Relaxed structures from a DFT study of Hf on Ge's site at the 30° Shockley partial in Ge (Fd-3m)

They can include metastable forms and reference structures, such as a clean host or a free molecule. Learned potentials proposed many of the starting structures, and made any amorphous part.

The defect in the perfect supercell (Ge575Hf), relaxed in r2SCAN:
576
Lattice="20.8635 -19.6703 0 20.8635 19.6703 0 0 0 16.0607" pbc="T T T"
Ge 20.865 -17.208 0
Ge 23.183 -16.391 0
Ge 16.226 -13.928 -0.001
Ge 23.179 -13.932 -0.001
Ge 18.544 -13.11 -0.001
Ge 25.497 -13.116 -0.001
Ge 11.588 -10.652 0
Ge 18.543 -10.652 -0.002
Ge 13.906 -9.833 -0.001
Ge 13.907 -7.375 -0.001
Ge 9.271 -6.556 0.001
Ge 9.272 -4.098 0.001
Ge 16.227 -4.097 -0.001
Ge 37.103 -4.094 0.002
Ge 4.637 -3.279 0.002
Ge 11.59 -3.279 0
Ge 4.636 -0.821 0.001
Ge 11.591 -0.821 0
Ge 18.545 -0.819 0.001
Ge 39.417 -0.813 0
Ge 0.007 0.003 0.001
Ge 6.954 -0.003 0.001
Ge 13.909 -0.002 0.001
Ge 6.952 2.454 0
Ge 13.909 2.456 0.002
Ge 20.862 2.46 0.003
Ge 34.771 2.468 -0.002
Ge 9.272 3.27 0.001
Ge 16.228 3.275 0.005
Ge 23.18 3.28 0
Ge 37.093 3.284 -0.001
Ge 9.269 5.726 0
Ge 16.228 5.732 0.012
Ge 23.179 5.738 0.005
Ge 30.134 5.742 -0.001
Ge 11.59 6.544 0.002
Ge 18.544 6.556 0.01
Ge 25.497 6.558 0.001
Ge 32.452 6.56 -0.002
Ge 11.591 9.002 0.001
Ge 18.546 9.015 0.012
Ge 25.498 9.016 0.005
Ge 20.863 9.836 0.011
Ge 27.815 9.837 0.002
Ge 14.117 12.147 0.046
Ge 20.868 12.294 0.013
Ge 27.817 12.295 0.003
Ge 23.185 13.113 0.007
Ge 23.184 15.572 0.003
Ge 18.556 16.396 0.002
Ge 13.946 9.728 0.054
Ge 16.341 13.113 0.055
Ge 19.705 -16.39 2.007
Ge 19.702 -13.932 2.006
Ge 26.658 -13.935 2.006
Ge 15.066 -13.109 2.006
Ge 22.02 -13.113 2.006
Ge 15.066 -10.652 2.006
Ge 22.018 -10.655 2.005
Ge 28.978 -10.661 2.004
Ge 10.428 -9.833 2.008
Ge 17.384 -9.832 2.006
Ge 24.336 -9.836 2.005
Ge 10.428 -7.375 2.009
Ge 17.384 -7.375 2.005
Ge 24.347 -7.378 1.994
Ge 31.323 -7.387 1.966
Ge 12.746 -6.556 2.007
Ge 19.701 -6.554 2.004
Ge 26.671 -6.561 1.986
Ge 33.669 -6.596 1.988
Ge 5.795 -4.098 2.01
Ge 12.749 -4.098 2.007
Ge 19.704 -4.096 2.005
Ge 26.671 -4.101 1.988
Ge 33.633 -4.121 1.966
Ge 8.113 -3.279 2.009
Ge 15.067 -3.278 2.006
Ge 22.022 -3.276 2.002
Ge 28.996 -3.291 1.978
Ge 35.944 -3.278 2.004
Ge 1.164 -0.817 2.01
Ge 8.114 -0.822 2.009
Ge 15.068 -0.82 2.009
Ge 22.022 -0.817 2.005
Ge 28.985 -0.829 1.988
Ge 35.938 -0.818 2.004
Ge 3.481 0.001 2.009
Ge 10.431 -0.004 2.009
Ge 17.386 0 2.009
Ge 24.34 0.001 2.001
Ge 31.304 -0.01 1.987
Ge 38.255 0.003 2.007
Ge 3.478 2.459 2.008
Ge 10.431 2.453 2.01
Ge 17.386 2.458 2.015
Ge 24.339 2.46 2.007
Ge 31.299 2.454 1.995
Ge 38.251 2.461 2.006
Ge 5.796 3.277 2.007
Ge 12.749 3.271 2.011
Ge 19.703 3.28 2.012
Ge 26.657 3.279 2.003
Ge 33.613 3.284 2.005
Ge 12.751 5.728 2.014
Ge 19.702 5.738 2.018
Ge 26.656 5.738 2.008
Ge 33.612 5.742 2.006
Ge 15.08 6.516 2.041
Ge 8.114 6.551 2.007
Ge 22.02 6.558 2.014
Ge 28.974 6.56 2.006
Ge 22.021 9.017 2.018
Ge 28.974 9.018 2.009
Ge 10.435 9.824 2.004
Ge 17.395 9.829 2.028
Ge 24.339 9.836 2.014
Ge 24.341 12.294 2.017
Ge 19.748 13.116 2.042
Ge 26.658 13.115 2.011
Ge 19.714 15.574 2.015
Ge 22.029 16.395 2.012
Ge 15.091 8.96 2.066
Ge 17.447 12.29 2.067
Ge 20.864 -17.211 4.015
Ge 23.182 -16.391 4.015
Ge 16.225 -13.932 4.013
Ge 23.181 -13.933 4.013
Ge 18.543 -13.112 4.013
Ge 25.499 -13.114 4.013
Ge 11.588 -10.652 4.014
Ge 18.542 -10.654 4.013
Ge 25.499 -10.655 4.01
Ge 13.906 -9.833 4.014
Ge 20.86 -9.834 4.012
Ge 27.819 -9.838 4.01
Ge 13.906 -7.375 4.013
Ge 20.864 -7.376 4.008
Ge 27.83 -7.38 3.995
Ge 9.27 -6.556 4.017
Ge 16.223 -6.555 4.011
Ge 23.185 -6.557 4.002
Ge 30.152 -6.561 3.98
Ge 9.273 -4.098 4.016
Ge 16.227 -4.097 4.013
Ge 23.186 -4.098 4.005
Ge 30.144 -4.103 3.994
Ge 37.095 -4.097 4.02
Ge 4.638 -3.277 4.019
Ge 11.591 -3.279 4.015
Ge 18.544 -3.275 4.013
Ge 25.507 -3.28 3.998
Ge 32.463 -3.292 3.98
Ge 4.638 -0.819 4.017
Ge 11.591 -0.822 4.016
Ge 18.544 -0.816 4.018
Ge 25.503 -0.821 4.004
Ge 32.461 -0.83 3.995
Ge 39.411 -0.818 4.016
Ge 0.002 0.001 4.016
Ge 6.956 0 4.016
Ge 13.909 -0.002 4.017
Ge 20.862 0.003 4.014
Ge 27.823 -0.005 3.998
Ge 34.775 0 4.01
Ge 6.955 2.458 4.016
Ge 13.909 2.456 4.021
Ge 20.861 2.462 4.02
Ge 27.819 2.455 4.006
Ge 34.772 2.459 4.011
Ge 9.273 3.276 4.016
Ge 16.231 3.266 4.032
Ge 23.179 3.281 4.015
Ge 30.137 3.276 4.003
Ge 37.09 3.28 4.013
Ge 9.273 5.735 4.016
Ge 16.234 5.718 4.049
Ge 23.178 5.74 4.022
Ge 30.135 5.736 4.01
Ge 11.591 6.553 4.019
Ge 18.547 6.555 4.031
Ge 25.496 6.558 4.017
Ge 32.452 6.56 4.013
Ge 11.591 9.011 4.02
Ge 18.547 9.014 4.038
Ge 25.496 9.017 4.022
Ge 13.911 9.825 4.041
Ge 20.866 9.835 4.031
Ge 27.813 9.839 4.017
Ge 13.921 12.286 4.05
Ge 20.884 12.293 4.05
Ge 27.814 12.296 4.02
Ge 16.237 13.115 4.041
Ge 23.195 13.115 4.034
Ge 23.185 15.573 4.022
Ge 18.55 16.393 4.019
Ge 19.704 -16.391 6.021
Ge 19.703 -13.932 6.021
Ge 26.658 -13.934 6.021
Ge 15.065 -13.111 6.02
Ge 22.021 -13.113 6.02
Ge 15.065 -10.653 6.02
Ge 22.02 -10.655 6.018
Ge 28.977 -10.656 6.019
Ge 10.429 -9.832 6.022
Ge 17.382 -9.833 6.019
Ge 24.338 -9.835 6.016
Ge 10.431 -7.375 6.023
Ge 17.382 -7.375 6.017
Ge 24.342 -7.377 6.01
Ge 31.299 -7.379 6
Ge 12.749 -6.555 6.022
Ge 19.698 -6.556 6.012
Ge 26.663 -6.559 6.002
Ge 5.797 -4.098 6.026
Ge 12.75 -4.098 6.022
Ge 19.705 -4.097 6.017
Ge 26.662 -4.1 6.007
Ge 33.617 -4.1 6
Ge 8.115 -3.278 6.024
Ge 15.068 -3.278 6.022
Ge 22.023 -3.277 6.013
Ge 28.981 -3.281 6.003
Ge 35.934 -3.278 6.025
Ge 1.16 -0.819 6.024
Ge 8.115 -0.82 6.024
Ge 15.069 -0.821 6.024
Ge 22.023 -0.819 6.018
Ge 28.98 -0.822 6.007
Ge 35.933 -0.819 6.02
Ge 3.478 0 6.023
Ge 10.433 0 6.024
Ge 17.387 0 6.03
Ge 24.341 0.001 6.012
Ge 31.299 -0.003 6.003
Ge 38.25 0.002 6.023
Ge 3.477 2.459 6.022
Ge 10.432 2.458 6.024
Ge 17.386 2.459 6.041
Ge 24.34 2.459 6.019
Ge 31.296 2.458 6.011
Ge 38.249 2.46 6.021
Ge 5.795 3.278 6.022
Ge 12.75 3.279 6.027
Ge 19.703 3.282 6.031
Ge 26.658 3.278 6.014
Ge 33.612 3.281 6.017
Ge 12.749 5.737 6.03
Ge 19.701 5.741 6.04
Ge 26.658 5.737 6.021
Ge 33.611 5.739 6.019
Ge 8.113 6.556 6.023
Ge 15.064 6.563 6.044
Ge 22.02 6.559 6.033
Ge 28.973 6.563 6.015
Ge 22.018 9.017 6.041
Ge 28.974 9.02 6.021
Ge 10.432 9.833 6.025
Ge 17.382 9.838 6.044
Ge 24.337 9.836 6.032
Ge 24.341 12.294 6.043
Ge 19.698 13.115 6.045
Ge 26.659 13.114 6.033
Ge 19.704 15.574 6.03
Ge 22.022 16.392 6.028
Ge 33.616 -6.558 6.064
Ge 15.062 9.024 6.061
Ge 17.376 12.297 6.061
Ge 20.863 -17.211 8.029
Ge 23.18 -16.392 8.029
Ge 16.225 -13.931 8.027
Ge 23.18 -13.933 8.028
Ge 18.542 -13.112 8.027
Ge 25.497 -13.114 8.028
Ge 11.589 -10.651 8.029
Ge 18.542 -10.654 8.026
Ge 25.496 -10.656 8.024
Ge 13.907 -9.832 8.028
Ge 20.859 -9.834 8.024
Ge 27.814 -9.836 8.025
Ge 13.909 -7.374 8.029
Ge 20.852 -7.376 8.018
Ge 27.814 -7.378 8.013
Ge 9.274 -6.556 8.032
Ge 16.227 -6.555 8.027
Ge 23.165 -6.556 8.008
Ge 30.134 -6.558 8.003
Ge 9.274 -4.098 8.031
Ge 16.228 -4.098 8.028
Ge 23.18 -4.097 8.02
Ge 30.138 -4.099 8.01
Ge 37.086 -4.097 8.04
Ge 4.637 -3.279 8.032
Ge 11.592 -3.278 8.03
Ge 18.547 -3.28 8.027
Ge 25.498 -3.276 8.013
Ge 32.455 -3.276 8.003
Ge 4.637 -0.82 8.03
Ge 11.592 -0.82 8.031
Ge 18.548 -0.823 8.032
Ge 25.498 -0.818 8.019
Ge 32.454 -0.815 8.013
Ge 39.409 -0.819 8.031
Ge 0 0.001 8.031
Ge 6.955 -0.001 8.03
Ge 13.91 0 8.031
Ge 20.865 0 8.028
Ge 27.816 0.002 8.014
Ge 34.772 0.004 8.025
Ge 6.955 2.458 8.03
Ge 13.91 2.458 8.034
Ge 20.864 2.459 8.034
Ge 27.817 2.461 8.021
Ge 34.772 2.463 8.025
Ge 9.272 3.278 8.031
Ge 16.222 3.293 8.045
Ge 23.182 3.278 8.03
Ge 30.13 3.294 8.01
Ge 37.09 3.281 8.028
Ge 9.272 5.736 8.031
Ge 23.182 5.737 8.037
Ge 30.132 5.748 8.021
Ge 11.589 6.559 8.036
Ge 18.538 6.566 8.048
Ge 25.5 6.556 8.031
Ge 32.452 6.561 8.026
Ge 11.588 9.019 8.04
Ge 25.499 9.015 8.036
Ge 20.852 9.839 8.048
Ge 27.817 9.835 8.032
Ge 27.822 12.294 8.035
Ge 23.166 13.114 8.046
Ge 23.183 15.572 8.034
Ge 18.542 16.393 8.036
Ge 16.215 5.758 8.061
Ge 18.53 9.027 8.06
Ge 13.902 9.851 8.071
Ge 13.885 12.31 8.116
Ge 20.84 12.298 8.062
Ge 16.21 13.115 8.072
Ge 19.704 -16.39 10.036
Ge 19.701 -13.932 10.035
Ge 26.656 -13.936 10.035
Ge 15.067 -13.107 10.034
Ge 22.018 -13.114 10.034
Ge 15.067 -10.65 10.035
Ge 22.016 -10.656 10.032
Ge 28.973 -10.658 10.032
Ge 10.43 -9.834 10.037
Ge 17.385 -9.832 10.035
Ge 24.331 -9.837 10.029
Ge 31.288 -9.833 10.044
Ge 10.433 -7.375 10.039
Ge 17.385 -7.374 10.035
Ge 24.31 -7.378 10.015
Ge 31.296 -7.372 10.01
Ge 12.75 -6.556 10.037
Ge 19.703 -6.556 10.033
Ge 26.616 -6.555 9.996
Ge 5.796 -4.099 10.039
Ge 12.751 -4.098 10.037
Ge 19.705 -4.098 10.035
Ge 26.653 -4.096 10.02
Ge 33.609 -4.1 10.01
Ge 8.114 -3.279 10.038
Ge 15.069 -3.278 10.037
Ge 22.023 -3.278 10.03
Ge 28.974 -3.276 10.016
Ge 35.927 -3.272 10.045
Ge 1.161 -0.819 10.037
Ge 8.114 -0.821 10.037
Ge 15.069 -0.82 10.038
Ge 22.024 -0.819 10.035
Ge 28.974 -0.814 10.021
Ge 35.933 -0.815 10.032
Ge 3.478 0 10.037
Ge 10.432 -0.002 10.037
Ge 17.387 0 10.038
Ge 24.341 0 10.03
Ge 31.28 0.041 9.997
Ge 38.251 0.005 10.037
Ge 3.477 2.458 10.036
Ge 10.432 2.456 10.037
Ge 17.386 2.459 10.043
Ge 24.341 2.459 10.036
Ge 31.287 2.489 10.016
Ge 38.25 2.463 10.035
Ge 5.794 3.276 10.037
Ge 12.75 3.275 10.039
Ge 19.704 3.281 10.042
Ge 26.659 3.279 10.032
Ge 33.613 3.289 10.03
Ge 12.749 5.733 10.041
Ge 19.702 5.74 10.048
Ge 26.659 5.737 10.038
Ge 33.613 5.745 10.034
Ge 8.11 6.554 10.037
Ge 22.021 6.558 10.044
Ge 28.976 6.558 10.035
Ge 22.019 9.016 10.049
Ge 28.976 9.016 10.039
Ge 24.338 9.835 10.043
Ge 24.341 12.294 10.044
Ge 26.659 13.114 10.04
Ge 19.708 15.574 10.041
Ge 22.025 16.392 10.04
Ge 15.052 6.593 10.072
Ge 15.03 9.067 10.112
Ge 17.361 9.852 10.069
Ge 17.325 12.312 10.112
Ge 19.665 13.116 10.073
Ge 33.615 -6.558 10.179
Ge 32.422 -3.182 11.95
Ge 20.864 -17.209 12.043
Ge 23.181 -16.392 12.043
Ge 16.227 -13.925 12.042
Ge 23.176 -13.934 12.042
Ge 18.546 -13.108 12.043
Ge 25.493 -13.119 12.041
Ge 11.589 -10.652 12.045
Ge 18.543 -10.651 12.043
Ge 25.488 -10.66 12.038
Ge 13.908 -9.833 12.044
Ge 20.861 -9.833 12.042
Ge 27.804 -9.844 12.034
Ge 13.909 -7.375 12.045
Ge 20.861 -7.375 12.042
Ge 27.744 -7.383 12
Ge 9.272 -6.556 12.046
Ge 16.226 -6.555 12.043
Ge 23.178 -6.555 12.037
Ge 30.035 -6.558 11.951
Ge 9.273 -4.098 12.046
Ge 16.228 -4.097 12.044
Ge 23.181 -4.097 12.038
Ge 30.132 -4.095 12.024
Ge 37.108 -4.099 12.042
Ge 4.637 -3.28 12.046
Ge 11.591 -3.279 12.045
Ge 18.546 -3.277 12.043
Ge 25.499 -3.277 12.032
Ge 4.636 -0.822 12.045
Ge 11.591 -0.821 12.045
Ge 18.546 -0.819 12.045
Ge 25.5 -0.819 12.038
Ge 39.415 -0.813 12.043
Ge 32.436 -0.746 12
Ge 0.004 0.003 12.044
Ge 6.954 -0.003 12.045
Ge 13.909 -0.001 12.046
Ge 20.864 0.001 12.043
Ge 27.818 0.002 12.033
Ge 34.777 0.017 12.035
Ge 6.952 2.454 12.044
Ge 13.909 2.456 12.047
Ge 20.863 2.46 12.048
Ge 27.817 2.46 12.04
Ge 34.774 2.473 12.039
Ge 9.271 3.272 12.044
Ge 16.227 3.277 12.049
Ge 23.181 3.279 12.045
Ge 30.135 3.282 12.039
Ge 37.093 3.289 12.042
Ge 9.268 5.728 12.043
Ge 23.18 5.738 12.05
Ge 30.135 5.74 12.044
Ge 11.589 6.544 12.044
Ge 25.498 6.557 12.046
Ge 32.453 6.56 12.043
Ge 11.597 8.999 12.042
Ge 25.498 9.016 12.05
Ge 27.816 9.836 12.046
Ge 27.817 12.294 12.048
Ge 23.183 15.572 12.048
Ge 18.556 16.397 12.044
Ge 16.226 5.735 12.054
Ge 18.542 6.561 12.056
Ge 18.537 9.021 12.062
Ge 20.858 9.836 12.056
Ge 13.867 9.954 12.123
Ge 20.865 12.295 12.055
Ge 16.101 13.113 12.123
Ge 23.183 13.113 12.05
Ge 13.695 12.446 12.414
Ge 31.169 -7.539 13.856
Ge 33.726 -3.925 13.853
Ge 28.922 -10.719 14.048
Ge 24.338 -9.834 14.048
Ge 24.335 -7.376 14.049
Ge 19.701 -6.555 14.049
Ge 26.652 -6.555 14.037
Ge 26.658 -4.097 14.04
Ge 22.022 -3.277 14.047
Ge 28.977 -3.277 14.031
Ge 36.024 -3.182 14.04
Ge 28.977 -0.818 14.04
Ge 35.974 -0.746 14.048
Ge 24.34 0.001 14.047
Ge 31.293 0.008 14.037
Ge 26.658 3.279 14.049
Ge 33.614 3.284 14.049
Ge 10.371 9.716 14.04
Ge 19.718 -16.373 14.052
Ge 26.635 -13.96 14.051
Ge 19.71 -13.92 14.051
Ge 15.067 -13.11 14.052
Ge 22.026 -13.106 14.051
Ge 15.066 -10.652 14.052
Ge 22.021 -10.65 14.05
Ge 10.43 -9.833 14.053
Ge 17.384 -9.833 14.051
Ge 10.431 -7.375 14.054
Ge 17.384 -7.375 14.051
Ge 12.748 -6.556 14.052
Ge 5.796 -4.098 14.055
Ge 12.75 -4.098 14.053
Ge 19.704 -4.097 14.05
Ge 8.114 -3.279 14.054
Ge 15.068 -3.278 14.052
Ge 1.158 -0.823 14.053
Ge 8.114 -0.821 14.053
Ge 15.068 -0.82 14.053
Ge 22.022 -0.819 14.05
Ge 3.474 -0.007 14.053
Ge 10.431 -0.002 14.053
Ge 17.386 0 14.053
Ge 38.285 0.043 14.051
Ge 3.468 2.448 14.052
Ge 10.431 2.455 14.053
Ge 17.386 2.458 14.057
Ge 24.34 2.46 14.052
Ge 31.295 2.466 14.05
Ge 38.267 2.491 14.051
Ge 5.784 3.259 14.052
Ge 12.749 3.274 14.055
Ge 19.703 3.28 14.056
Ge 12.75 5.731 14.054
Ge 19.702 5.738 14.061
Ge 26.657 5.738 14.054
Ge 33.612 5.742 14.051
Ge 8.085 6.509 14.051
Ge 15.069 6.548 14.061
Ge 22.02 6.558 14.058
Ge 28.975 6.56 14.052
Ge 15.064 9.003 14.056
Ge 22.02 9.017 14.061
Ge 28.975 9.018 14.054
Ge 17.38 9.839 14.072
Ge 24.339 9.835 14.058
Ge 17.396 12.3 14.056
Ge 24.341 12.294 14.059
Ge 19.712 13.113 14.061
Ge 26.658 13.114 14.056
Ge 19.709 15.572 14.054
Ge 22.024 16.39 14.056
Hf 33.222 -6.279 14.714
Ge 27.828 -7.388 16.034
Ge 30.168 -6.591 15.981
Ge 30.161 -4.116 16.018
Ge 25.501 -3.278 16.049
Ge 32.498 -3.298 15.981
Ge 32.469 -0.826 16.034
Ge 27.819 0 16.05
Ge 25.492 -10.656 16.059
Ge 20.861 -9.833 16.058
Ge 27.813 -9.848 16.057
Ge 20.859 -7.375 16.058
Ge 16.225 -6.555 16.059
Ge 23.177 -6.555 16.055
Ge 23.182 -4.097 16.054
Ge 18.545 -3.277 16.058
Ge 25.5 -0.819 16.053
Ge 20.863 0.002 16.059
Ge 34.784 0.01 16.057
Ge 27.818 2.459 16.056
Ge 30.134 3.284 16.056
